Relaxed structures from a DFT study of F on O's site in amorphous In-Ga-Zn oxide (In:Ga:Zn = 4:2:3)

They can include metastable forms and reference structures, such as a clean host or a free molecule. Learned potentials proposed many of the starting structures, and made any amorphous part.

A periodic cell (FGa16In32O95Zn24, charge +1), relaxed in r2SCAN:
168
Lattice="12.8314 0 0 0 12.8314 0 0 0 12.8314" pbc="T T T"
O 11.69 1.517 0.044
O 4.798 2.709 0.111
Zn 7.327 9.434 0.214
In 6.763 1.789 0.322
O 0.682 12.214 0.287
O 2.214 9.314 0.419
O 5.462 10.183 0.365
O 9.568 12.522 0.437
O 12.379 4.418 0.463
Zn 4.072 8.863 0.618
Zn 0.578 1.271 0.759
O 8.697 2.713 0.759
O 6.378 5.568 0.756
Zn 8.427 6.152 0.783
O 5.717 0.172 1.039
O 1.962 6.487 1.046
In 1.72 4.369 1.092
In 3.723 1.082 1.166
O 1.986 2.308 1.176
O 7.875 7.907 1.209
Zn 5.238 4.123 1.447
O 11.758 7.107 1.396
In 10.302 1.551 1.613
Zn 11.344 9.072 1.633
In 1.678 10.889 1.631
O 7.696 10.639 1.78
O 9.106 5.056 2.209
O 3.547 11.715 2.176
In 11.318 5.017 2.312
Zn 6.41 7.006 2.251
O 4.691 7.831 2.25
In 5.725 11.225 2.273
O 6.509 2.908 2.375
O 3.595 4.469 2.426
Zn 3.463 6.376 2.399
In 9.39 11.594 2.38
O 11.255 12.672 2.437
O 0.322 9.441 2.563
Ga 8.303 3.325 2.704
In 0.772 7.346 2.68
O 11.059 3.018 2.939
Zn 8.103 8.919 2.942
O 0.566 5.167 2.994
O 10.02 9.607 2.996
O 8.754 1.47 3.216
O 3.941 1.485 3.277
O 1.159 11.947 3.481
Zn 5.858 1.505 3.671
O 6.137 9.646 3.743
O 7.659 7.117 3.81
O 2.59 7.33 3.946
Ga 12.331 12.652 3.878
Zn 3.493 3.243 4.011
O 10.812 6.229 3.996
Ga 9.008 5.904 4.104
O 5.614 12.372 4.124
In 4.378 8.558 4.225
In 3.353 12.377 4.197
O 1.641 2.779 4.402
O 8.707 4.048 4.434
O 8.642 11.711 4.373
Ga 0.732 4.334 4.604
In 0.614 10.049 4.606
O 2.964 10.156 4.749
O 0.129 7.894 4.838
Ga 8.339 0.646 4.98
In 10.548 2.772 4.997
Zn 10.014 10.127 4.97
O 11.671 11.272 4.986
O 12.374 1.145 5.154
O 6.923 1.982 5.279
O 5.354 7.086 5.296
In 6.776 10.918 5.328
O 12.015 4.099 5.575
Ga 1.252 1.599 5.751
O 4.176 3.666 5.79
O 2.34 0.141 5.937
O 9.831 1.077 5.944
Zn 5.062 5.332 5.897
In 11.274 7.013 5.889
Zn 7.666 3.637 6.027
O 1.605 5.181 6.008
O 9.126 6.612 6.035
In 1.756 7.207 5.985
O 8.213 9.433 6.021
In 7.182 7.52 6.179
Zn 11.248 12.669 6.442
O 10.996 9.036 6.527
O 5.126 10.386 6.498
Ga 3.263 9.97 6.609
O 7.377 12.628 6.583
O 1.052 10.244 6.671
O 6.863 5.203 6.773
O 3.342 8.144 6.885
Zn 6.142 1.458 6.965
O 9.446 3.515 6.967
O 1.298 2.498 7.391
In 2.866 4.129 7.44
Zn 9.34 5.392 7.506
In 12.531 4.076 7.591
Ga 12.54 9.363 7.599
Zn 9.407 9.494 7.617
Zn 1.677 12.025 7.585
O 0.474 7.706 7.707
O 4.712 0.525 7.809
O 11.312 5.861 7.759
O 10.076 11.546 7.804
O 4.391 5.563 7.892
O 12.597 12.681 7.91
Ga 8.407 12.261 8.079
O 6.136 7.918 8.23
O 3.151 10.824 8.238
Ga 4.351 7.368 8.296
In 5.24 11.395 8.317
O 6.514 2.646 8.54
O 11.699 2.471 8.632
O 1.275 5.004 8.717
In 9.625 2.646 8.804
In 6.285 4.745 8.781
O 7.261 11.012 8.776
Ga 3.66 1.411 8.992
Ga 0.327 1.346 9.104
O 2.112 0.452 9.216
O 8.492 0.918 9.168
O 8.432 4.999 9.194
O 8.973 8.54 9.215
O 11.849 9.909 9.204
Ga 11.494 11.739 9.207
O 3.487 3.179 9.345
In 12.714 6.605 9.347
O 3.342 7.743 9.779
In 6.963 9.156 9.842
Zn 3.171 9.649 9.909
Ga 6.943 1.588 10.051
Zn 1.74 3.942 10.264
O 5.068 10.444 10.263
F 4.958 1.173 10.375
In 8.981 6.606 10.357
O 12.517 12.765 10.477
O 12.118 5.048 10.627
O 1.604 10.382 10.647
O 10.234 11.587 10.649
O 0.804 2.334 10.677
O 5.444 5.082 10.659
O 9.995 2.788 10.85
In 10.273 9.459 10.809
O 10.821 7.451 10.888
O 7.182 7.407 11.124
In 1.696 12.343 11.137
O 0.704 7.415 11.233
O 7.183 2.903 11.348
Zn 4.314 3.662 11.316
O 6.968 0.202 11.419
In 11.924 3.161 11.509
O 8.213 10.018 11.471
In 2.65 6.783 11.649
Zn 8.541 11.961 11.62
O 2.601 4.661 11.849
Ga 8.781 3.616 11.909
Ga 5.907 6.343 11.912
Zn 0.684 9.313 11.933
In 5.234 11.831 11.905
O 9.274 5.359 12.1
O 3.398 12.762 12.213
In 11.97 6.333 12.294
O 4.459 7.326 12.358
In 11.48 12.151 12.353
O 11.64 9.896 12.598

A periodic cell (FGa16In32O95Zn24, charge +1), relaxed in HSE06:
168
Lattice="12.8314 0 0 0 12.8314 0 0 0 12.8314" pbc="T T T"
O 11.675 1.551 0.013
O 4.811 2.708 0.123
Zn 7.323 9.427 0.213
In 6.757 1.779 0.326
O 0.7 12.243 0.285
O 12.381 4.461 0.432
O 2.201 9.352 0.417
O 5.454 10.193 0.37
O 9.59 12.524 0.446
Zn 4.056 8.874 0.615
Zn 0.585 1.324 0.67
O 8.69 2.679 0.748
O 6.341 5.595 0.769
Zn 8.395 6.133 0.808
O 5.713 0.174 1.041
O 1.944 6.489 1.036
O 2.004 2.332 1.132
In 1.727 4.383 1.077
In 3.726 1.085 1.159
O 7.865 7.907 1.224
O 11.781 7.113 1.425
Zn 5.251 4.117 1.463
In 10.312 1.549 1.597
Zn 11.367 9.085 1.64
In 1.667 10.903 1.639
O 7.696 10.655 1.777
O 9.112 5.039 2.22
O 3.539 11.716 2.179
In 11.323 5.026 2.303
Zn 6.401 7.027 2.269
O 4.678 7.845 2.256
In 5.728 11.229 2.27
O 6.527 2.902 2.383
O 3.593 4.486 2.405
Zn 3.446 6.393 2.384
In 9.387 11.598 2.383
O 11.242 12.675 2.446
O 0.343 9.431 2.584
Ga 8.319 3.312 2.708
In 0.77 7.34 2.692
O 11.067 3.025 2.899
Zn 8.116 8.92 2.934
O 0.562 5.166 2.988
O 10.021 9.623 2.992
O 8.793 1.483 3.232
O 3.946 1.48 3.263
O 1.151 11.921 3.487
Zn 5.859 1.503 3.681
O 6.133 9.655 3.739
O 7.676 7.106 3.818
O 2.584 7.332 3.948
Ga 12.327 12.626 3.873
Zn 3.477 3.246 3.977
O 10.816 6.205 4.005
Ga 9.015 5.887 4.119
O 5.608 12.363 4.119
In 4.38 8.562 4.22
In 3.363 12.369 4.186
O 1.631 2.78 4.368
O 8.736 4.031 4.444
O 8.632 11.721 4.367
Ga 0.728 4.33 4.594
In 0.616 10.04 4.615
O 2.974 10.145 4.753
In 10.556 2.747 4.941
O 0.131 7.887 4.854
Ga 8.35 0.646 4.992
Zn 10.01 10.124 4.973
O 11.669 11.258 4.989
O 12.387 1.117 5.141
O 6.937 1.974 5.289
O 5.367 7.112 5.294
In 6.778 10.913 5.322
O 12.019 4.036 5.553
Ga 1.262 1.596 5.717
O 4.152 3.703 5.748
O 2.349 0.138 5.913
O 9.846 1.093 5.943
Zn 5.069 5.349 5.893
In 11.272 7.004 5.878
Zn 7.702 3.635 6.045
O 1.573 5.189 6.01
In 1.76 7.206 5.978
O 8.219 9.427 6.021
O 9.134 6.596 6.05
In 7.197 7.506 6.173
Zn 11.261 12.666 6.445
O 11.007 9.006 6.542
O 5.134 10.396 6.496
Ga 3.279 9.96 6.601
O 7.393 12.617 6.581
O 1.039 10.233 6.669
O 6.853 5.196 6.754
O 3.34 8.137 6.881
Zn 6.168 1.443 6.983
O 9.451 3.519 7.019
O 1.331 2.511 7.334
In 2.873 4.119 7.402
In 12.547 4.022 7.552
Zn 9.392 5.398 7.555
Ga 12.547 9.339 7.613
Zn 9.419 9.462 7.627
Zn 1.672 12.024 7.565
O 11.382 5.838 7.711
O 0.526 7.71 7.732
O 4.729 0.515 7.827
O 10.077 11.541 7.812
O 4.388 5.555 7.889
O 12.595 12.66 7.93
Ga 8.403 12.23 8.08
O 6.131 7.924 8.23
O 3.149 10.825 8.216
Ga 4.355 7.358 8.289
In 5.233 11.386 8.312
O 6.53 2.658 8.543
O 11.728 2.435 8.617
O 1.276 4.929 8.723
In 9.665 2.553 8.776
In 6.302 4.762 8.769
O 7.243 10.998 8.761
Ga 3.658 1.4 8.986
O 2.104 0.464 9.239
O 8.476 0.893 9.164
Ga 0.305 1.298 9.167
O 8.386 5.135 9.189
O 8.98 8.555 9.249
O 11.835 9.882 9.211
Ga 11.499 11.706 9.213
O 3.498 3.168 9.306
In 12.819 6.528 9.302
O 3.335 7.725 9.768
In 6.961 9.165 9.834
Zn 3.176 9.637 9.886
Ga 6.932 1.585 10.046
Zn 1.817 3.86 10.249
O 5.059 10.459 10.255
F 4.951 1.198 10.374
In 8.931 6.642 10.44
O 12.541 12.732 10.487
O 11.986 5.142 10.608
O 1.613 10.369 10.632
O 0.751 2.356 10.699
O 5.472 5.095 10.657
O 10.248 11.604 10.662
O 9.989 2.821 10.808
In 10.233 9.497 10.85
In 1.722 12.304 11.148
O 0.687 7.411 11.205
O 7.13 7.468 11.161
O 10.624 7.536 11.197
Zn 4.359 3.684 11.335
O 6.95 0.197 11.416
O 7.167 2.875 11.352
In 11.896 3.241 11.492
O 8.183 10.056 11.471
In 2.632 6.777 11.633
Zn 8.544 11.984 11.643
O 2.611 4.668 11.828
Ga 8.759 3.586 11.896
Ga 5.88 6.366 11.921
Zn 0.679 9.324 11.927
In 5.238 11.821 11.908
O 9.175 5.323 12.111
O 3.413 12.763 12.207
In 11.965 6.39 12.302
O 4.416 7.326 12.361
In 11.496 12.164 12.362
O 11.666 9.95 12.623

A periodic cell (FGa16In32O95Zn24, charge -1), relaxed in r2SCAN:
168
Lattice="12.8314 0 0 0 12.8314 0 0 0 12.8314" pbc="T T T"
Zn 0.701 1.498 0.034
O 4.798 2.679 0.103
Zn 7.346 9.414 0.199
O 0.764 12.305 0.179
In 6.741 1.734 0.316
O 12.364 4.487 0.36
O 2.198 9.364 0.407
O 5.47 10.154 0.386
O 9.584 12.54 0.439
Zn 4.045 8.876 0.6
O 8.685 2.653 0.759
O 6.353 5.583 0.763
Zn 8.425 6.169 0.795
O 5.694 0.134 1.032
In 1.714 4.376 1.031
O 1.934 6.522 1.034
In 3.688 1.042 1.102
O 1.978 2.305 1.067
O 7.864 7.914 1.241
Zn 5.255 4.096 1.399
O 11.798 7.134 1.478
In 10.39 1.573 1.556
In 1.624 10.946 1.599
Zn 11.365 9.102 1.662
O 7.704 10.654 1.774
O 9.118 5.038 2.198
O 4.687 7.843 2.24
O 3.532 11.679 2.166
O 3.572 4.483 2.284
In 11.342 5.027 2.288
Zn 3.462 6.382 2.349
Zn 6.405 6.999 2.26
In 5.727 11.227 2.278
O 6.516 2.88 2.372
In 9.38 11.629 2.396
O 11.269 12.651 2.392
O 0.351 9.445 2.603
Ga 8.315 3.295 2.687
In 0.787 7.339 2.717
O 11.118 3.028 2.885
O 0.594 5.137 2.992
Zn 8.092 8.931 2.958
O 10.01 9.624 3.006
O 3.915 1.456 3.209
O 8.864 1.492 3.259
O 1.158 11.922 3.476
Zn 5.806 1.533 3.707
Zn 3.435 3.24 3.818
O 7.663 7.09 3.811
O 6.146 9.673 3.758
Ga 12.332 12.631 3.839
O 10.82 6.218 3.978
O 2.625 7.276 3.966
Ga 9.017 5.88 4.1
O 5.581 12.375 4.144
In 4.372 8.579 4.195
In 3.34 12.367 4.18
O 1.643 2.73 4.406
O 8.724 4.027 4.421
O 8.612 11.74 4.391
Ga 0.75 4.297 4.608
In 0.637 10.044 4.646
O 2.995 10.141 4.817
In 10.544 2.726 4.926
O 0.182 7.859 4.867
Ga 8.326 0.669 5.017
Zn 10.001 10.106 4.986
O 11.649 11.26 4.956
O 12.348 1.117 5.119
O 6.922 1.989 5.269
O 5.396 7.228 5.337
O 4.156 3.924 5.423
In 6.765 10.928 5.378
O 12.007 4.039 5.528
Ga 1.235 1.538 5.743
Zn 5.096 5.446 5.795
O 2.256 0.035 5.898
In 11.293 7.006 5.857
O 9.822 1.089 6.002
Zn 7.685 3.631 6.033
O 9.159 6.589 6.028
In 1.805 7.121 6.019
O 8.245 9.43 6.005
O 1.561 5.087 6.102
In 7.236 7.503 6.218
Zn 11.233 12.632 6.419
O 10.992 9.001 6.552
O 5.187 10.467 6.638
O 7.345 12.678 6.609
O 6.868 5.218 6.707
Ga 3.396 9.952 6.662
O 0.968 10.257 6.697
O 3.362 8.115 6.922
Zn 6.024 1.466 6.967
O 9.483 3.538 6.955
O 4.165 1.845 7.218
In 3.092 3.796 7.29
O 1.252 2.444 7.374
In 12.603 4.044 7.528
Zn 9.435 5.404 7.543
Ga 12.524 9.325 7.634
Zn 1.638 11.976 7.583
O 11.399 5.855 7.682
O 0.555 7.716 7.736
Zn 9.39 9.486 7.656
O 4.392 5.446 7.832
O 10.076 11.522 7.793
O 12.559 12.699 7.907
Ga 8.38 12.2 8.083
O 3.124 10.818 8.248
Ga 4.356 7.244 8.289
O 6.161 7.756 8.259
In 5.246 11.652 8.441
O 6.752 2.665 8.491
In 9.601 2.539 8.71
In 6.338 4.772 8.742
O 7.32 10.84 8.658
O 11.738 2.545 8.784
O 1.234 4.898 8.814
Ga 3.732 1.366 8.918
Ga 0.332 1.322 9.148
O 2.114 0.468 9.213
O 8.542 0.806 9.223
O 8.427 5.13 9.163
O 11.818 9.877 9.241
Ga 11.489 11.719 9.2
In 0.01 6.515 9.295
O 9.043 8.489 9.262
O 3.453 3.14 9.466
O 3.318 7.635 9.754
In 6.95 9.106 9.815
Zn 3.236 9.562 9.839
Ga 6.962 1.549 10.017
Zn 1.834 3.834 10.281
O 5.102 10.311 10.253
F 5.024 1.39 10.367
O 12.581 12.716 10.448
In 8.996 6.604 10.46
O 5.476 5.08 10.639
O 11.682 5.299 10.556
O 1.627 10.242 10.575
O 10.264 11.621 10.673
O 0.741 2.337 10.835
O 9.878 2.797 10.762
In 10.213 9.518 10.872
In 1.78 12.19 11.043
O 0.647 7.404 11.211
O 7.163 7.439 11.18
O 7.125 2.85 11.349
In 11.784 3.33 11.315
Zn 4.378 3.59 11.251
O 6.95 0.171 11.413
O 8.159 10.085 11.457
In 2.623 6.765 11.639
O 10.413 7.633 11.569
Zn 8.563 12.006 11.634
Ga 8.704 3.559 11.906
O 2.606 4.671 11.86
Ga 5.883 6.346 11.905
Zn 0.668 9.315 11.937
In 5.274 11.741 11.86
O 9.156 5.277 12.132
O 3.46 12.722 12.117
In 11.923 6.437 12.332
O 4.425 7.325 12.357
In 11.527 12.196 12.371
O 11.636 1.595 12.717
O 11.716 9.985 12.668

A periodic cell (FGa16In32O95Zn24, charge -1), relaxed in HSE06:
168
Lattice="12.8314 0 0 0 12.8314 0 0 0 12.8314" pbc="T T T"
Zn 0.698 1.475 0.069
O 4.812 2.688 0.098
Zn 7.336 9.421 0.202
O 0.76 12.291 0.187
In 6.745 1.743 0.307
O 12.358 4.495 0.386
O 2.197 9.381 0.422
O 5.46 10.174 0.383
O 9.604 12.521 0.445
Zn 4.045 8.877 0.597
O 8.692 2.643 0.741
O 6.339 5.601 0.761
Zn 8.402 6.145 0.813
O 5.697 0.153 1.033
O 1.992 2.321 1.048
In 1.719 4.385 1.024
O 1.907 6.518 1.04
In 3.704 1.066 1.098
O 7.861 7.914 1.237
Zn 5.26 4.1 1.401
O 11.79 7.126 1.476
In 10.378 1.557 1.561
In 1.632 10.945 1.611
Zn 11.376 9.101 1.665
O 7.696 10.666 1.775
O 9.121 5.025 2.207
O 4.676 7.844 2.247
O 3.531 11.683 2.177
O 3.571 4.495 2.271
In 11.337 5.024 2.302
Zn 3.432 6.396 2.348
Zn 6.399 7.015 2.259
In 5.726 11.238 2.272
O 6.53 2.89 2.362
In 9.373 11.624 2.397
O 11.249 12.655 2.418
O 0.359 9.427 2.616
Ga 8.328 3.285 2.689
In 0.773 7.329 2.73
O 11.084 3.026 2.88
Zn 8.096 8.928 2.948
O 0.576 5.145 3.002
O 10.006 9.632 2.998
O 3.924 1.46 3.2
O 8.843 1.479 3.238
O 1.149 11.896 3.476
Zn 5.82 1.53 3.692
Zn 3.429 3.247 3.806
O 7.671 7.082 3.802
O 6.131 9.685 3.751
Ga 12.33 12.612 3.846
O 10.813 6.201 3.995
O 2.609 7.294 3.971
Ga 9.011 5.87 4.114
O 5.578 12.372 4.134
In 4.373 8.575 4.19
In 3.354 12.366 4.173
O 1.632 2.743 4.377
O 8.738 4.014 4.429
O 8.605 11.738 4.381
Ga 0.751 4.307 4.614
In 0.637 10.034 4.647
O 3.013 10.133 4.827
In 10.556 2.727 4.918
O 0.167 7.854 4.883
Ga 8.331 0.665 5.012
Zn 9.998 10.106 4.982
O 11.649 11.248 4.96
O 12.369 1.1 5.116
O 6.927 1.978 5.269
O 5.406 7.241 5.336
O 4.126 3.962 5.408
In 6.765 10.928 5.367
O 12.015 4.011 5.534
Ga 1.253 1.55 5.717
Zn 5.106 5.454 5.812
O 2.268 0.044 5.871
In 11.279 6.995 5.866
O 9.84 1.094 5.964
Zn 7.701 3.618 6.046
O 9.147 6.58 6.037
In 1.791 7.135 6.026
O 8.235 9.426 6.004
O 1.55 5.112 6.096
In 7.235 7.503 6.227
Zn 11.25 12.637 6.423
O 10.977 8.981 6.556
O 5.21 10.482 6.646
O 7.365 12.67 6.595
O 6.866 5.205 6.71
Ga 3.438 9.941 6.657
O 0.939 10.251 6.686
O 3.357 8.107 6.924
Zn 6.02 1.464 6.97
O 9.472 3.521 6.998
O 4.161 1.863 7.215
O 1.292 2.474 7.327
In 3.104 3.794 7.276
In 12.628 4.032 7.52
Zn 9.438 5.391 7.561
Ga 12.511 9.313 7.627
Zn 1.642 11.97 7.556
O 11.408 5.836 7.674
Zn 9.383 9.49 7.656
O 4.401 5.441 7.845
O 0.544 7.711 7.753
O 10.076 11.533 7.797
O 12.565 12.682 7.925
Ga 8.377 12.203 8.079
O 6.156 7.782 8.25
O 3.122 10.811 8.223
Ga 4.363 7.24 8.287
In 5.247 11.672 8.444
O 6.724 2.664 8.499
In 9.662 2.495 8.716
O 11.767 2.505 8.729
In 6.342 4.76 8.743
O 7.319 10.858 8.669
O 1.226 4.899 8.809
Ga 3.731 1.371 8.908
O 2.11 0.477 9.223
O 8.542 0.817 9.211
Ga 0.323 1.293 9.183
O 8.394 5.201 9.165
O 11.809 9.869 9.232
Ga 11.492 11.703 9.203
In 0.003 6.498 9.294
O 9.022 8.511 9.273
O 3.445 3.138 9.466
O 3.341 7.64 9.757
In 6.942 9.13 9.808
Zn 3.237 9.571 9.822
Ga 6.954 1.54 10.008
Zn 1.821 3.82 10.268
O 5.104 10.334 10.254
F 5.017 1.396 10.371
In 8.94 6.641 10.482
O 12.585 12.698 10.462
O 5.493 5.079 10.643
O 11.755 5.276 10.593
O 1.649 10.259 10.592
O 9.918 2.837 10.749
O 10.275 11.612 10.678
O 0.719 2.336 10.844
In 10.209 9.515 10.868
In 1.79 12.195 11.053
Zn 4.371 3.599 11.239
O 0.657 7.403 11.21
O 7.121 7.477 11.185
O 7.15 2.827 11.342
O 6.947 0.162 11.412
In 11.801 3.336 11.383
O 10.443 7.617 11.508
O 8.172 10.077 11.464
In 2.618 6.755 11.615
Zn 8.565 11.996 11.645
O 2.587 4.678 11.848
Ga 8.716 3.557 11.891
Ga 5.865 6.356 11.905
Zn 0.684 9.317 11.938
In 5.267 11.754 11.859
O 9.114 5.287 12.118
O 3.457 12.726 12.134
In 11.938 6.447 12.335
O 4.395 7.309 12.367
In 11.53 12.18 12.371
O 11.635 1.584 12.741
O 11.716 9.981 12.664
